Relaxed surfaces of Ba3Pt2O7 (Cc)

Miller indices refer to the conventional cell with roughly a = 10.3 Å, b = 17.7 Å, c = 8.9 Å, beta = 90.5°. A slab's termination, or an adsorbate's site, needn't be the most stable one. Unless it was free, the lattice is the bulk crystal's, which may come from another functional.

A (130) slab (36 Ba, 84 O and 24 Pt atoms, net moment 9.9 μB), relaxed in r2SCAN with the first 48 atoms held:
144
Lattice="8.7283 0 0 0.1782 17.5969 0 0 0 29.5657" pbc="T T F"
Ba 2.399 2.725 12.97
O 2.569 11.517 13.076
Ba 6.941 14.35 13.1
Ba 6.654 2.936 13.177
Ba 2.349 8.789 13.154
O 6.254 11.451 13.238
O 2.482 17.492 13.341
O 6.679 5.931 13.382
Ba 6.822 8.862 13.44
Ba 2.576 14.561 13.467
O 0.452 13.135 13.664
O 8.675 1.492 13.79
O 0.296 10.346 13.818
O 4.66 1.523 14.005
O 0.754 4.653 14.034
O 0.355 7.362 13.959
O 3.896 4.751 14.056
O 4.37 7.532 14.094
O 5.253 16.396 14.112
O 8.375 16.36 14.075
O 4.816 13.462 14.233
Pt 1.438 11.666 14.61
Pt 0.867 0.037 14.764
Pt 3.681 0.036 14.844
Pt 8.104 5.889 14.822
Pt 5.291 5.958 14.861
Pt 5.802 11.906 15.027
Pt 2.324 5.34 15.146
Pt 6.807 17.077 15.156
O 2.256 1.302 15.532
O 6.673 4.472 15.582
O 2.282 10.127 15.644
O 6.727 7.117 15.7
O 2.427 16.263 15.686
O 6.646 10.239 15.837
O 1.89 12.983 15.903
O 6.933 13.156 15.927
O 8.201 0.125 16.212
O 5.059 0.095 16.308
O 0.77 5.899 16.259
O 3.892 5.913 16.309
Ba 4.406 2.961 16.429
Ba 0.142 2.881 16.507
Ba 0.132 8.795 16.471
Ba 4.496 8.853 16.572
O 4.66 11.926 16.566
Ba 4.625 14.663 16.596
Ba 0.16 14.771 16.566
Ba 2.367 11.447 8.097
O 6.094 2.663 8.168
Ba 7.146 5.258 8.159
O 2.422 8.76 8.246
O 2.921 2.614 8.28
O 0.76 4.364 8.297
Ba 2.759 5.869 8.337
Ba 6.789 11.795 8.288
O 6.799 14.719 8.294
Ba 2.448 17.411 8.303
Ba 6.72 0.068 8.42
O 0.142 1.714 8.866
O 8.746 10.37 8.866
O 4.734 10.505 8.921
O 5.229 7.663 9.014
O 0.861 13.442 8.969
O 3.986 13.534 8.953
O 0.382 16.292 8.985
O 4.552 16.419 9.041
O 8.342 7.47 9.065
O 4.83 4.798 9.209
Pt 1.491 2.832 9.362
Pt 0.991 8.823 9.678
Pt 3.83 8.907 9.702
Pt 8.21 14.705 9.721
Pt 5.396 14.758 9.729
Pt 5.651 3.111 9.937
Pt 6.772 8.25 10.088
Pt 2.431 14.12 10.066
O 2.368 10.139 10.424
O 2.171 1.242 10.508
O 2.438 7.455 10.525
O 6.773 13.237 10.458
O 6.822 15.919 10.595
O 6.436 1.399 10.702
O 1.692 4.055 10.737
O 6.97 4.281 10.749
O 8.348 8.858 11.172
O 5.204 8.967 11.196
O 0.887 14.718 11.182
O 4.001 14.725 11.211
Ba 4.502 11.804 11.409
O 4.589 3.281 11.53
Ba 0.238 11.676 11.489
Ba 0.201 17.584 11.479
Ba 0.127 6.01 11.555
Ba 4.662 5.969 11.568
Ba 4.597 17.591 11.558
Ba 2.482 11.511 18.002
Ba 2.245 0.005 18.134
O 2.333 2.705 18.069
Ba 6.762 5.515 18.182
Ba 6.713 11.741 18.162
O 6.265 2.716 18.313
Ba 6.668 0.034 18.389
Ba 2.464 5.762 18.431
O 2.361 8.694 18.431
O 6.737 14.711 18.456
O 0.262 1.548 18.94
O 8.742 10.344 18.909
O 0.392 4.402 19.019
O 4.743 10.321 19.105
O 0.812 13.397 19.141
O 0.422 16.157 19.072
O 8.26 7.551 19.192
O 3.981 13.471 19.18
O 4.423 16.316 19.202
O 4.619 4.548 19.307
O 5.132 7.554 19.282
Pt 1.445 2.853 19.809
Pt 0.929 8.847 19.872
Pt 8.16 14.664 19.925
Pt 3.738 8.827 19.959
Pt 5.352 14.731 19.964
Pt 5.727 3.058 20.146
Pt 6.68 8.279 20.314
Pt 2.391 14.067 20.298
O 2.318 1.234 20.628
O 2.331 10.149 20.618
O 6.733 13.199 20.637
O 6.419 1.294 20.675
O 2.292 7.445 20.706
O 6.792 15.916 20.739
O 6.628 4.642 20.897
O 1.972 4.085 21.132
Ba 8.719 0.074 21.173
Ba 0.071 5.801 21.241
Ba 0.197 11.717 21.167
O 8.234 9.002 21.297
Ba 4.566 11.709 21.254
O 5.118 8.911 21.427
O 0.81 14.619 21.386
O 3.957 14.651 21.421
Ba 4.338 0.068 21.494
Ba 4.308 5.653 21.523
O 4.785 3.021 21.804

A (132) slab (48 Ba, 112 O and 32 Pt atoms, net moment 21.7 μB), relaxed in r2SCAN with the first 73 atoms held:
192
Lattice="13.4175 0 0 0.1629 17.597 0 0 0 28.8434" pbc="T T F"
O 4.726 11.382 12.234
O 7.655 8.866 12.442
O 0.844 5.857 12.503
Pt 9.662 8.774 12.548
Ba 12.029 11.455 12.51
Ba 11.873 17.52 12.547
O 11.92 2.651 12.641
Ba 5.012 2.868 12.562
Pt 2.854 5.897 12.611
Ba 5.287 14.283 12.64
O 4.881 5.865 12.692
O 11.678 8.627 12.703
Pt 10.02 2.806 12.79
Ba 4.938 8.797 12.816
Ba 11.637 5.698 12.879
Ba 1.081 2.907 12.992
Ba 7.914 17.54 13.043
Ba 7.713 5.92 13.082
Ba 1.047 8.801 13.109
Ba 7.878 11.626 13.12
Pt 3.078 11.847 13.061
O 1.168 11.874 13.205
Ba 1.129 14.611 13.178
O 1.593 0.043 13.429
O 8.485 14.645 13.409
Pt 10.342 14.085 13.858
Pt 3.653 17.023 13.865
O 9.343 4.135 13.968
O 9.788 1.279 14.116
O 3.21 4.422 14.139
O 9.995 10.05 14.091
O 3.163 7.067 14.237
O 9.867 7.415 14.207
O 3.015 10.19 14.242
O 12.194 13.495 14.338
O 5.495 16.306 14.348
O 5.867 1.437 14.501
O 3.142 13.109 14.496
Pt 4.725 5.839 14.713
Pt 11.445 8.784 14.726
O 6.098 10.293 14.716
O 6.324 13.081 14.712
O 12.483 16.278 14.699
O 6.023 7.309 14.875
O 12.724 10.269 14.906
O 12.522 4.614 15.082
O 6.22 4.603 15.247
O 12.908 7.548 15.31
O 0.794 2.601 15.532
O 3.723 0.086 15.74
Ba 8.097 2.675 15.808
Ba 7.941 8.739 15.845
O 10.492 14.673 15.801
Pt 5.893 17.59 15.846
Ba 1.355 5.502 15.938
O 8.151 11.468 15.939
Ba 1.243 11.684 15.859
Pt 12.502 14.713 15.909
O 1.112 14.682 15.99
O 7.909 17.444 16
Ba 1.006 0.016 16.114
Pt 6.251 11.622 16.087
Ba 7.868 14.514 16.177
Ba 3.982 8.76 16.341
Ba 10.73 11.723 16.29
Ba 10.533 0.02 16.407
Ba 3.946 2.845 16.418
Pt 12.564 3.067 16.359
Ba 3.944 14.736 16.38
O 10.653 3.093 16.503
Ba 10.615 5.83 16.476
O 4.553 5.865 16.707
O 11.241 8.859 16.727
O 10.872 6.897 7.746
O 0.065 0.989 7.836
O 6.733 11.124 7.774
Pt 12.274 5.826 8.248
O 6.708 16.249 8.206
O 0.097 10.204 8.268
O 0.209 13.181 8.331
Pt 6.586 9.47 8.485
O 6.716 4.556 8.554
O 0.405 4.643 8.718
O 7.131 7.551 8.72
O 8.534 2.616 9.077
Ba 8.976 5.479 9.213
Pt 13.572 17.367 9.17
Ba 2.214 2.618 9.273
Pt 6.79 14.745 9.346
Ba 2.105 9.038 9.382
O 2.241 11.58 9.398
Ba 9.062 11.857 9.377
O 8.882 14.655 9.404
O 11.661 17.255 9.355
O 2.208 17.463 9.419
Ba 9.001 17.511 9.44
Pt 0.213 11.661 9.475
O 4.842 14.617 9.462
O 4.872 2.887 9.632
O 11.62 11.697 9.557
Ba 2.166 14.423 9.586
Pt 6.805 2.973 9.685
Ba 11.546 8.937 9.705
Ba 4.761 11.986 9.744
Ba 11.733 14.514 9.796
Ba 11.662 2.669 9.905
Ba 4.972 5.827 9.873
Ba 4.946 17.425 9.892
O 5.56 8.817 10.067
O 12.368 6.067 10.175
Pt 0.722 5.292 10.583
Pt 7.41 8.14 10.6
O 6.764 1.292 10.842
O 0.289 10.057 10.842
O 7.199 13.176 10.841
O 0.177 13.026 10.911
O 0.432 16.24 10.873
O 0.415 1.447 10.996
O 2.586 4.625 11.045
O 7.129 15.788 10.974
O 6.805 4.22 11.143
O 9.24 7.435 11.082
O 9.675 10.206 11.181
Pt 1.792 0.033 11.42
O 9.843 1.455 11.424
O 10.122 4.244 11.372
O 2.84 7.479 11.356
Pt 8.693 14.611 11.424
O 3.109 1.48 11.581
O 9.919 16.123 11.614
O 3.082 13.384 11.784
O 10.182 13.395 11.948
O 3.408 16.328 11.989
Pt 6.444 5.284 17.16
Pt 13.164 8.273 17.165
O 5.61 12.949 17.327
O 6.057 1.258 17.41
O 6.053 10.114 17.436
O 12.855 13.213 17.438
O 12.515 1.391 17.51
O 1.615 7.609 17.547
O 6.089 16.204 17.511
O 8.311 4.686 17.593
O 12.811 15.869 17.575
O 12.552 4.411 17.693
O 2.191 10.338 17.847
O 2.382 1.529 17.976
O 8.619 7.461 18.005
Pt 0.943 14.618 18.006
Pt 7.653 17.568 18.017
O 8.803 1.433 18.223
O 2.198 16.135 18.225
O 2.023 4.42 18.325
O 2.433 13.355 18.487
O 8.847 13.465 18.547
O 9.056 16.271 18.583
O 13.408 8.941 19.047
Ba 10.74 3.009 19.146
O 6.598 5.809 19.12
O 4.059 8.561 19.078
O 10.701 11.6 19.109
O 10.658 5.852 19.176
Pt 2.058 8.785 19.164
Ba 4.347 11.308 19.168
Ba 11.121 14.429 19.165
Ba 4.051 0.053 19.255
O 4.129 2.886 19.262
Ba 3.91 5.823 19.305
Pt 8.653 5.859 19.252
Ba 10.623 8.567 19.391
Pt 2.109 2.776 19.458
Ba 0.421 11.553 19.55
Pt 8.821 11.764 19.502
Ba 6.778 2.86 19.554
Ba 13.448 5.695 19.627
Ba 6.757 8.578 19.558
Ba 0.149 0.155 19.656
Ba 6.84 14.673 19.703
O 7.017 12.044 19.939
O 0.893 14.427 20.01
O 7.497 17.546 20.028
O 0.379 3.11 20.124
Pt 2.904 14.316 20.169
O 8.739 4.213 20.263
O 1.956 7.22 20.277
O 8.773 10.068 20.293
Pt 9.491 17.091 20.308
O 2.274 10.149 20.496
O 2.243 1.2 20.589
O 8.696 7.109 20.652
O 11.28 16.884 20.7
O 4.452 14.969 20.842

A (13-2) slab (48 Ba, 112 O and 32 Pt atoms, net moment 18.9 μB), relaxed in r2SCAN with the first 71 atoms held:
192
Lattice="13.3399 0 0 0.0694 17.5976 0 0 0 29.0446" pbc="T T F"
O 0.397 0.039 12.431
O 7.196 14.625 12.366
Ba 1.074 14.688 12.611
Ba 7.78 17.569 12.631
Ba 1.049 2.798 12.727
O 7.805 3.045 12.736
Ba 7.798 5.781 12.669
Ba 0.999 8.712 12.697
Ba 7.628 11.676 12.701
O 10.181 11.358 12.798
Ba 4.088 5.673 13.146
O 10.581 5.841 13.07
O 3.923 8.604 13.134
Ba 10.711 8.772 13.118
Ba 10.417 2.846 13.207
Pt 12.602 5.805 13.217
Pt 5.96 8.75 13.203
Ba 3.788 17.498 13.221
O 1.26 5.822 13.342
O 7.969 8.816 13.298
O 3.795 2.631 13.418
Ba 3.695 11.436 13.426
Ba 10.515 14.262 13.386
O 5.489 13.47 13.842
O 12.183 16.28 13.828
O 5.818 16.254 14.156
O 12.2 1.416 14.355
O 6.129 4.589 14.359
O 1.699 12.915 14.371
Pt 7.004 14.685 14.37
Pt 0.272 17.563 14.433
O 12.578 7.288 14.511
O 5.955 10.248 14.48
O 12.425 10.273 14.534
Pt 7.377 3.038 14.604
O 8.546 1.375 14.733
O 6.313 7.526 14.747
O 12.402 13.063 14.731
O 12.902 4.582 14.786
O 8.793 4.295 14.87
O 1.764 10.063 14.859
Pt 0.426 11.598 14.877
O 8.572 15.852 14.907
O 1.874 16.199 14.895
O 1.685 1.238 14.98
O 8.454 13.207 14.962
Pt 8.114 8.216 15.245
Pt 1.425 5.277 15.251
O 3.327 5.859 15.683
O 9.938 8.87 15.748
Ba 10.546 5.922 15.928
Ba 3.912 8.803 15.948
Ba 3.76 2.91 16.018
Ba 10.59 11.63 16.044
Ba 3.999 14.613 15.986
Ba 10.54 17.544 16.014
O 6.313 2.592 16.114
O 4.005 11.877 16.053
Ba 6.842 0.007 16.434
O 6.782 14.673 16.387
Ba 13.259 8.732 16.538
Ba 6.618 11.678 16.524
Ba 0.289 14.505 16.463
Pt 8.803 14.637 16.533
O 0.124 17.436 16.451
Pt 2.161 17.582 16.52
O 4.1 0.05 16.615
Ba 13.167 2.67 16.742
Ba 6.646 5.496 16.703
O 13.335 11.463 16.735
O 10.801 14.654 16.659
O 2.5 4.164 8.115
O 0.646 8.97 8.124
O 9.408 9.886 8.124
O 7.167 5.642 8.409
O 9.457 1.339 8.536
O 6.774 10.152 8.462
O 9.461 12.698 8.494
O 2.994 16.031 8.536
Pt 8.292 11.276 8.678
Pt 8.955 5.388 8.801
O 2.998 13.106 8.763
O 9.915 16.07 8.769
Pt 2.129 8.329 8.91
O 10.966 5.65 9.038
O 4.087 8.571 9.117
Ba 11.5 8.868 9.19
Pt 2.51 2.706 9.258
Ba 4.571 5.448 9.294
Ba 11.731 14.299 9.272
O 4.544 2.717 9.443
Ba 11.376 2.762 9.383
O 11.839 11.632 9.439
Ba 4.842 11.482 9.466
Ba 4.973 17.41 9.528
O 0.595 2.587 9.554
Ba 7.414 8.164 9.679
Ba 1.095 17.371 9.769
Ba 1.065 11.685 9.867
O 1.051 14.604 9.918
Ba 8.053 14.623 9.876
Pt 3.055 14.659 9.864
O 7.743 17.414 9.938
Pt 9.736 17.59 9.871
O 11.703 0.097 10.042
Ba 0.836 5.385 10.04
O 7.231 12.243 9.967
O 5.096 14.684 10.037
Ba 7.432 2.567 10.118
O 9.352 4.59 10.534
O 2.635 7.344 10.573
O 9.656 7.416 10.792
O 2.81 1.526 10.89
Pt 10.835 5.835 11.046
O 2.75 10.141 11.042
Pt 4.076 8.655 11.127
O 10.179 13.371 11.061
O 9.631 1.492 11.157
O 3.026 16.133 11.193
O 2.952 4.317 11.282
Pt 11.322 11.726 11.306
O 12.381 10.012 11.425
Pt 4.305 2.788 11.492
O 5.653 4.185 11.487
O 3.385 13.423 11.499
O 10.086 16.401 11.524
O 12.395 6.997 11.565
O 5.667 7.331 11.596
O 5.558 9.95 11.625
O 12.785 12.894 11.593
O 5.544 1.204 11.653
O 12.263 4.361 11.652
Pt 5.26 14.096 11.934
Pt 11.933 17.023 11.946
O 8.266 7.529 17.138
O 1.645 4.668 17.154
O 1.954 7.462 17.457
O 8.413 10.29 17.622
O 2.19 13.338 17.611
Pt 3.146 5.915 17.675
Pt 9.684 8.797 17.741
O 11.339 4.216 17.841
O 8.819 16.122 17.842
O 2.074 1.472 17.858
O 8.614 1.518 17.912
Pt 3.418 11.804 17.904
O 8.642 4.411 18.01
O 2.536 16.256 17.982
O 11.18 7.382 18.116
O 9.155 13.384 18.082
Pt 9.959 2.938 18.226
O 4.63 7.139 18.176
O 4.465 10.133 18.15
O 4.706 13.235 18.229
O 11.297 1.395 18.303
O 4.648 4.493 18.275
O 11.192 10.033 18.306
Pt 11.012 14.002 18.538
Pt 4.369 16.888 18.478
O 12.941 14.455 19.061
O 6.157 17.562 19.121
Ba 6.824 2.862 19.225
Ba 0.066 5.657 19.237
Ba 6.762 14.214 19.309
O 0.186 8.731 19.44
Ba 13.246 11.529 19.368
Ba 6.599 9.473 19.521
Ba 0.071 0.879 19.643
O 2.484 11.506 19.589
O 3.022 6.002 19.692
O 9.481 8.618 19.749
Ba 9.496 0.036 19.752
Pt 5.096 6.066 19.77
Pt 11.59 8.604 19.776
Ba 2.768 8.714 19.778
Ba 2.611 14.343 19.781
Ba 2.972 3.148 19.888
O 0.618 3.238 19.873
Ba 9.432 5.881 19.933
O 9.27 2.665 20.045
O 7.123 11.886 20.035
Ba 9.509 11.448 20.063
O 6.765 5.432 20.255
O 4.62 16.07 20.303
O 11.261 13.437 20.448
Pt 12.036 15.294 20.618
Pt 5.069 0.392 20.763
O 11.731 6.994 20.774
O 5.123 7.656 20.832
O 11.7 10.03 20.995
O 12.027 16.934 21.381
O 4.976 1.979 21.61

A (100) slab (36 Ba, 84 O and 24 Pt atoms, net moment 11.9 μB), relaxed in r2SCAN with the first 48 atoms held:
144
Lattice="8.7283 0 0 0 17.544 0 0 0 29.7342" pbc="T T F"
O 4.578 0.328 12.999
Ba 8.651 3.003 13.027
O 4.192 6.023 12.985
O 8.556 11.521 12.985
Ba 4.287 14.54 13.027
O 0.214 17.216 12.999
Ba 4.387 2.975 13.136
O 0.177 5.821 13.066
Ba 8.682 8.714 13.075
Ba 4.318 8.83 13.075
O 4.541 11.723 13.066
Ba 0.023 14.569 13.136
O 6.501 4.608 14.018
O 2.137 12.936 14.018
O 6.696 1.644 14.108
O 6.549 7.209 14.146
O 2.185 10.335 14.146
O 2.331 15.9 14.108
O 1.653 1.537 14.246
O 6.017 16.007 14.246
Pt 5.564 0.241 14.744
Pt 5.112 5.904 14.732
Pt 0.748 11.64 14.732
Pt 1.2 17.303 14.744
Pt 7.926 5.836 14.773
Pt 3.562 11.708 14.773
O 3.718 4.605 15.377
Pt 2.146 5.842 15.41
Pt 6.51 11.702 15.41
O 8.082 12.939 15.377
O 4.422 1.585 15.493
O 0.576 4.536 15.451
O 0.592 7.086 15.48
O 3.714 7.136 15.493
O 8.078 10.408 15.493
O 4.956 10.458 15.48
O 4.94 13.008 15.451
O 0.058 15.959 15.493
O 6.494 5.788 16.38
O 2.13 11.756 16.38
Ba 6.476 2.937 16.513
Ba 2.112 14.607 16.513
O 6.409 0.112 16.593
Ba 2.221 2.652 16.592
Ba 6.585 14.892 16.592
O 2.044 17.432 16.593
Ba 6.643 8.56 16.749
Ba 2.279 8.984 16.749
O 4.539 2.813 7.936
O 0.495 8.618 7.923
O 4.859 8.926 7.923
O 0.175 14.731 7.936
O 8.462 2.735 8.01
O 4.098 14.809 8.01
Ba 4.244 5.7 8.127
Ba 8.609 11.844 8.127
Ba 4.404 0.055 8.284
Ba 8.658 5.965 8.327
Ba 4.294 11.579 8.327
Ba 0.04 17.489 8.284
O 2.146 4.129 8.926
O 6.51 13.415 8.926
O 2.174 1.452 9.037
O 6.539 16.092 9.037
O 2.297 6.972 9.074
O 6.661 10.572 9.074
O 6.17 7.029 9.187
O 1.806 10.515 9.187
Pt 0.764 2.842 9.631
Pt 3.567 2.862 9.615
Pt 1.409 8.655 9.58
Pt 5.773 8.888 9.58
Pt 5.128 14.702 9.631
Pt 7.931 14.682 9.615
Pt 6.532 2.897 10.292
O 4.932 4.184 10.292
O 8.143 4.152 10.333
O 0.568 13.36 10.292
O 3.779 13.392 10.333
Pt 2.168 14.647 10.292
O 4.972 1.618 10.364
O 8.113 1.601 10.427
O 0.235 7.276 10.427
O 4.599 10.268 10.427
O 0.608 15.926 10.364
O 3.749 15.943 10.427
O 2.166 2.953 11.269
O 6.53 14.591 11.269
Ba 2.15 5.786 11.449
O 2.157 8.789 11.4
O 6.521 8.755 11.4
Ba 6.514 11.757 11.449
Ba 6.639 6.055 11.56
Ba 2.275 11.489 11.56
Ba 2.331 0.219 11.716
Ba 6.695 17.325 11.716
O 8.506 2.703 18.037
O 4.142 14.841 18.037
Ba 4.242 0.07 18.065
Ba 4.263 5.854 18.062
O 0.132 8.511 18.111
O 4.496 9.033 18.111
Ba 8.627 11.69 18.062
Ba 8.606 17.474 18.065
O 4.51 2.934 18.185
Ba 8.708 5.842 18.209
Ba 4.343 11.702 18.209
O 0.146 14.61 18.185
O 2.123 7.284 19.018
O 6.487 10.26 19.018
O 2.078 4.167 19.119
O 6.158 7.198 19.137
O 1.793 10.346 19.137
O 6.442 13.377 19.119
O 2.126 1.548 19.217
O 6.49 15.995 19.217
Pt 0.664 2.849 19.816
Pt 5.028 14.695 19.816
Pt 3.502 2.923 19.895
Pt 0.892 8.666 19.892
Pt 5.256 8.878 19.892
Pt 7.866 14.621 19.895
O 7.963 4.104 20.417
O 3.599 13.44 20.417
O 8.026 1.537 20.588
Pt 6.432 2.862 20.602
O 4.884 4.215 20.604
O 0.52 13.329 20.604
Pt 2.067 14.682 20.602
O 3.662 16.007 20.588
O 4.834 1.608 20.685
O 0.47 15.936 20.685
O 0.198 7.054 20.827
O 4.562 10.49 20.827
Ba 2.437 5.912 21.212
Ba 6.801 11.632 21.212
O 4.58 7.738 21.252
O 0.216 9.806 21.252
O 2.043 2.977 21.424
Ba 6.657 6.191 21.385
Ba 2.293 11.353 21.385
O 6.407 14.567 21.424
Ba 2.082 0.356 21.474
Ba 6.446 17.188 21.474

A (111) slab (24 Ba, 56 O and 16 Pt atoms, net moment 7.9 μB), relaxed in r2SCAN with the first 36 atoms held:
96
Lattice="10.1394 0 0 4.9875 12.4561 0 0 0 29.2084" pbc="T T F"
O 9.071 11.843 12.202
Ba 6.68 5.626 12.436
Ba 4.962 2.087 12.548
O 10.167 2.322 12.547
O 12.588 8.49 12.733
O 4.097 4.753 13.078
Pt 3.324 6.762 13.085
Ba 11.768 10.904 13.13
O 6.884 10.869 13.228
O 9.511 4.796 13.281
Pt 8.622 3.106 13.366
Ba 10.133 7.325 13.52
O 2.542 1.235 13.742
O 6.832 3.093 14.004
Ba 1.697 3.639 14.149
O 4.752 7.766 14.065
O 9.234 9.978 14.064
Pt 8.379 11.953 14.104
Ba 0.045 0.036 14.606
O 7.235 6.357 14.879
O 12.671 6.86 14.932
O 4.848 0.524 15.038
O 9.432 2.532 15.143
Ba 7.02 8.866 15.37
O 12.699 11.453 15.448
Pt 3.632 8.463 15.557
Ba 5.015 5.191 15.759
O 9.466 7.283 16.006
O 7.643 12.061 15.963
Ba 7.04 1.668 16.238
O 4.783 9.986 16.261
Pt 3.688 1.193 16.58
O 2.303 4.054 16.599
Pt 8.18 6.023 16.617
O 7.399 4.277 16.743
Ba 10.137 10.409 16.75
O 3.65 0.909 8.209
O 7.046 0.26 8.787
Ba 7.071 2.677 9.269
Pt 3.685 2.238 9.401
O 2.333 5.268 9.436
O 8.554 5.892 9.355
Ba 9.978 11.416 9.543
O 9.328 1.235 9.907
O 4.747 3.76 10.139
Ba 12.062 7.787 10.123
O 12.534 10.418 10.285
Pt 8.68 7.345 10.421
Pt 13.149 12.268 10.364
O 7.317 10.403 10.467
Ba 10.267 4.101 10.56
O 2.643 2.958 10.962
O 9.721 8.983 11.028
Pt 3.334 4.836 11.052
Ba 1.436 0.451 11.245
O 4.143 6.698 11.229
O 6.679 0.436 11.377
O 7.793 3.519 11.543
Ba 5.047 9.359 11.662
O 7.686 8.074 12.012
O 14.268 11.724 12.026
O 12.001 5.794 12.069
Pt 8.321 9.975 12.101
O 12.67 9.171 17.049
Pt 13.475 10.999 17.198
O 4.746 2.755 17.259
Ba 11.668 6.732 17.397
O 9.316 0.406 17.471
O 6.627 6.685 17.527
Ba 10.099 3.099 17.681
O 7.787 9.589 17.822
O 11.99 11.954 18.136
O 2.588 1.779 18.209
Pt 3.264 3.679 18.277
O 4.003 5.54 18.302
O 9.222 5.567 18.335
Ba 6.562 11.771 18.48
O 10.311 8.676 18.837
Ba 5.194 8.391 19.058
O 7.604 2.211 19.204
O 14.06 10.855 19.194
O 9.251 11.209 19.248
Pt 8.251 0.368 19.348
Ba 6.726 4.659 19.297
O 1.9 4.686 19.4
Pt 8.609 9.404 19.646
Ba 5.075 1.193 19.79
O 4.313 3.724 20.06
Pt 3.609 5.688 20.203
O 12.828 7.439 20.242
O 6.914 9.95 20.32
Ba 11.84 9.957 20.424
Ba 10.344 6.448 20.476
O 5.267 6.421 20.79
O 7.201 0.117 20.934
O 9.247 8.606 21.211
